Relaxed surfaces of DyScS3 (Pnma)

Miller indices refer to the conventional cell with roughly a = 7.0 Å, b = 9.5 Å, c = 6.4 Å. A slab's termination, or an adsorbate's site, needn't be the most stable one. Unless it was free, the lattice is the bulk crystal's, which may come from another functional.

A (121) slab (16 Dy, 48 S and 16 Sc atoms), relaxed in r2SCAN+rVV10 with the first 30 atoms held:
80
Lattice="9.4331 0 0 -0.927 13.3241 0 0 0 28.014" pbc="T T F"
Dy 0.109 2.199 11.864
Dy 4.476 1.927 12.138
Sc 2.59 5.057 12.342
Sc 7.307 5.057 12.342
S -0.211 10.775 12.347
Sc 2.127 11.719 12.342
Sc 6.843 11.719 12.342
S 4.465 12.662 12.336
Dy 0.704 8.186 12.545
Dy 5.071 7.914 12.819
S 4.969 5.058 13.285
S 7.677 7.372 13.365
S 3.025 9.625 13.506
S 2.155 2.899 13.57
S 8.634 0.395 13.682
S 1.726 6.412 14.332
S 8.206 3.908 14.444
S 6.408 10.506 14.508
S 1.756 12.759 14.649
S 5.392 1.748 14.729
Dy 4.362 12.217 15.195
Dy -0.704 11.945 15.469
Sc 3.054 1.75 15.672
Sc 7.77 1.75 15.672
S 4.969 7.468 15.678
Sc 2.59 8.412 15.672
Sc 7.307 8.412 15.672
S 0.211 9.355 15.667
Dy 5.884 4.879 15.876
Dy 0.818 4.607 16.15
S 0.727 13.017 7.619
S 6.711 4.221 7.8
S 1.882 5.994 7.919
S 4.608 8.078 7.938
S 6.99 10.76 7.969
Dy 4.514 5.52 8.785
S 5.01 0.901 8.875
Sc 2.472 1.443 8.938
Sc 7.188 2.11 9.014
Dy 8.945 5.4 8.968
Sc 2.327 8.214 8.969
S 0.201 2.737 9.079
Sc 6.728 8.648 9.122
Dy -0.2 11.459 9.418
Dy 4.964 11.779 9.462
S -0.168 8.356 9.628
S 2.48 10.643 9.922
S 3.38 3.64 10.336
S 7.257 13.163 10.284
S 6.492 6.398 10.363
S 3.045 7.21 11.121
S 5.847 9.789 11.088
S 2.158 0.466 11.182
S 6.909 2.792 11.363
S 0.223 5.114 11.501
S 0.704 1.692 16.513
S 3.451 4.014 16.651
S 8.202 6.34 16.832
S 3.586 10.342 16.926
S 6.388 12.921 16.893
S 3.868 0.408 17.651
S 6.98 3.166 17.678
S 2.176 6.967 17.73
S 6.953 9.488 18.092
S 0.168 11.775 18.386
Dy 4.469 8.351 18.552
Dy 0.2 8.672 18.596
S 0.726 4.07 18.935
Sc 2.705 11.483 18.892
Dy 1.415 1.407 19.046
Sc 3.172 4.696 19
Sc 7.107 11.917 19.045
Sc 7.888 5.363 19.076
S 5.35 5.905 19.139
Dy 5.846 1.286 19.229
S 2.444 9.37 20.045
S 8.478 0.812 20.095
S 4.826 12.052 20.076
S 3.649 2.585 20.214
S 8.706 7.113 20.395

A (121) slab (16 Dy, 48 S and 16 Sc atoms), relaxed in r2SCAN+rVV10:
80
Lattice="9.4331 0 0 -0.927 13.3241 0 0 0 29.3136" pbc="T T F"
S 8.131 0.165 7.77
S 8.162 4.122 8.498
S 6.617 10.48 8.487
S 2.008 12.697 8.553
S 5.383 2.03 8.786
Dy 4.852 12.458 9.02
Dy -0.606 12.029 9.34
Sc 7.8 1.84 9.436
S 4.963 7.294 9.396
S 0.301 9.227 9.542
Sc 3.163 1.539 9.683
Sc 2.743 8.542 9.747
Sc 7.17 8.525 9.719
Dy 5.903 4.741 9.948
S 3.193 4.122 10.445
Dy 0.488 4.368 10.448
S 0.747 1.628 10.493
S 8.219 6.432 10.945
S 3.636 10.458 10.89
S 6.369 13.116 11.083
S 7.122 3.173 11.711
S 2.241 7.232 11.71
S 3.933 0.619 11.827
S 6.931 9.449 12.01
S 0.209 11.685 11.995
Dy 0.115 8.834 12.415
Dy 4.484 8.669 12.845
Sc 3.077 5.062 12.903
Sc 2.584 11.731 12.936
S 5.366 6.053 12.983
Sc 7.327 11.784 12.99
S 0.711 4.167 13.131
Sc 7.74 5.194 13.094
Dy 1.619 1.549 13.174
Dy 6.1 1.293 13.392
S 4.958 11.737 13.922
S 8.645 0.727 14.133
S 3.978 2.996 14.076
S 2.157 9.57 14.151
S 8.669 7.16 14.388
S 1.691 13.067 14.925
S 7.309 3.906 15.237
S 2.643 6.175 15.181
S 8.203 10.657 15.162
S 5.403 8.49 15.392
Dy 5.187 5.609 15.922
Dy 0.235 5.354 16.14
Sc 3.547 1.709 16.219
S 1.143 2.736 16.183
S 5.921 0.85 16.331
Sc 3.033 8.443 16.324
Sc 8.21 1.841 16.411
Sc 7.776 8.496 16.377
Dy 5.876 11.558 16.469
Dy 0.812 11.393 16.899
S 0.718 8.542 17.319
S 3.429 10.778 17.304
S 7.354 6.284 17.486
S 4.165 3.73 17.603
S 8.119 12.995 17.604
S 3.991 7.111 18.23
S 3.069 0.471 18.368
S 6.724 9.769 18.424
S 1.107 5.274 18.821
Dy 1.366 2.535 18.866
S 8.094 2.78 18.868
Dy 5.384 2.162 19.366
Sc 8.124 5.364 19.631
Sc 3.19 11.702 19.595
Sc 7.617 11.685 19.567
S 0.626 11 19.772
Sc 3.488 5.063 19.878
S 5.397 12.933 19.917
Dy 1.533 8.197 19.974
Dy 5.508 7.769 20.294
S 5.904 4.873 20.527
S 3.125 2.781 20.815
S 8.352 7.53 20.761
S 3.743 9.747 20.827
S 3.156 6.738 21.544

A (101) slab (12 Dy, 36 S and 12 Sc atoms), relaxed in r2SCAN+rVV10:
60
Lattice="9.4331 0 0 0 9.4556 0 0 0 29.5122" pbc="T T F"
S 8.075 0.701 7.684
S 8.075 4.027 7.684
Dy 6.048 2.364 8.362
S 3.179 2.364 8.748
Dy 0.379 2.364 8.783
S 5.363 5.262 9.378
S 5.363 8.921 9.378
S 8.696 7.092 9.605
Sc 7.766 4.873 9.973
Sc 7.766 9.311 9.973
Sc 3.154 0.071 10.141
Sc 3.154 4.656 10.141
S 7.19 2.364 10.65
S 0.764 0.566 10.793
S 0.764 4.162 10.793
S 2.699 7.092 10.788
Dy 5.336 7.092 11.647
Dy 0.216 7.092 12.085
S 3.944 0.718 12.37
S 3.944 4.009 12.37
S 7.319 5.376 12.463
S 7.319 8.807 12.463
Dy 1.595 2.364 12.763
Dy 6.053 2.364 13.107
S 8.615 2.364 13.903
S 1.149 5.392 14.087
S 1.149 8.791 14.087
S 4.374 7.092 14.238
Sc 3.517 0 14.756
Sc 8.234 0 14.756
Sc 3.517 4.728 14.756
Sc 8.234 4.728 14.756
S 2.66 2.364 15.274
S 5.885 0.664 15.426
S 5.885 4.064 15.426
S 7.852 7.092 15.609
Dy 0.981 7.092 16.405
Dy 5.439 7.092 16.749
S 9.148 0.649 17.049
S 9.148 4.079 17.049
S 3.09 5.446 17.142
S 3.09 8.737 17.142
Dy 6.818 2.364 17.428
Dy 1.698 2.364 17.865
S 4.335 2.364 18.724
S 6.271 5.294 18.719
S 6.271 8.89 18.719
S 9.277 7.092 18.862
Sc 3.881 4.799 19.371
Sc 3.881 9.384 19.371
Sc 8.702 0.145 19.539
Sc 8.702 4.583 19.539
S 7.771 2.364 19.907
S 1.671 0.535 20.134
S 1.671 4.193 20.134
Dy 6.655 7.092 20.73
S 3.855 7.092 20.764
Dy 0.986 7.092 21.15
S 8.392 5.429 21.828
S 8.392 8.755 21.828

A (100) slab (8 Dy, 24 S and 8 Sc atoms), relaxed in r2SCAN+rVV10:
40
Lattice="6.334 0 0 0 9.4556 0 0 0 28.3929" pbc="T T F"
S 4.05 4.954 7.856
S 4.05 9.23 7.856
S 0.861 7.092 8.32
Dy 3.406 2.364 8.71
S 5.965 2.364 8.988
Sc 6.208 4.924 9.002
Sc 6.208 9.26 9.002
Dy 3.277 7.092 9.484
S 1.997 0.621 10.302
S 1.997 4.107 10.302
S 5.22 5.425 11.185
S 5.22 8.759 11.185
Dy 0.307 2.364 11.725
S 2.215 7.092 12.051
Sc 3.142 4.764 12.438
Sc 3.142 9.419 12.438
S 4.088 2.364 12.68
Dy 6.107 7.092 13.211
S 1.106 0.669 13.747
S 1.106 4.058 13.747
S 4.273 5.397 14.646
S 4.273 8.786 14.646
Dy 2.94 2.364 15.182
S 0.921 7.092 15.713
Sc 6.309 0.036 15.955
Sc 6.309 4.691 15.955
S 5.382 2.364 16.342
Dy 3.474 7.092 16.668
S 2.053 0.697 17.208
S 2.053 4.031 17.208
S 5.164 5.349 18.091
S 5.164 8.834 18.091
Dy 0.11 2.364 18.909
Sc 3.041 0.196 19.391
Sc 3.041 4.532 19.391
S 2.798 7.092 19.405
Dy 0.238 7.092 19.683
S 4.028 2.364 20.073
S 0.883 0.226 20.537
S 0.883 4.502 20.537

A (001) slab (8 Dy, 24 S and 8 Sc atoms), relaxed in r2SCAN+rVV10:
40
Lattice="6.9903 0 0 0 9.4556 0 0 0 27.0447" pbc="T T F"
S 5.933 0.263 7.713
S 5.933 4.465 7.713
S 3.732 7.092 7.935
Dy 0.264 2.364 8.661
Sc 3.728 4.766 8.766
Sc 3.728 9.418 8.766
Dy 6.254 7.092 8.997
S 2.979 2.364 9.235
S 1.332 5.382 9.88
S 1.332 8.801 9.88
S 4.758 5.367 10.905
S 4.758 8.816 10.905
S 6.588 2.364 11.125
Dy 2.746 7.092 11.606
Sc 0.029 4.766 11.946
Sc 0.029 9.418 11.946
Dy 4.106 2.364 12.125
S 0.331 7.092 12.892
S 2.169 0.699 13.065
S 2.169 4.028 13.065
S 5.664 0.699 13.979
S 5.664 4.028 13.979
S 3.826 7.092 14.152
Dy 0.611 2.364 14.92
Sc 3.524 4.766 15.099
Sc 3.524 9.418 15.099
Dy 6.241 7.092 15.438
S 3.093 2.364 15.919
S 1.263 5.367 16.14
S 1.263 8.816 16.14
S 4.827 5.382 17.164
S 4.827 8.801 17.164
S 6.474 2.364 17.809
Dy 2.759 7.092 18.047
Sc 0.233 4.766 18.279
Sc 0.233 9.418 18.279
Dy 3.759 2.364 18.384
S 0.236 7.092 19.109
S 2.437 0.263 19.332
S 2.437 4.465 19.332
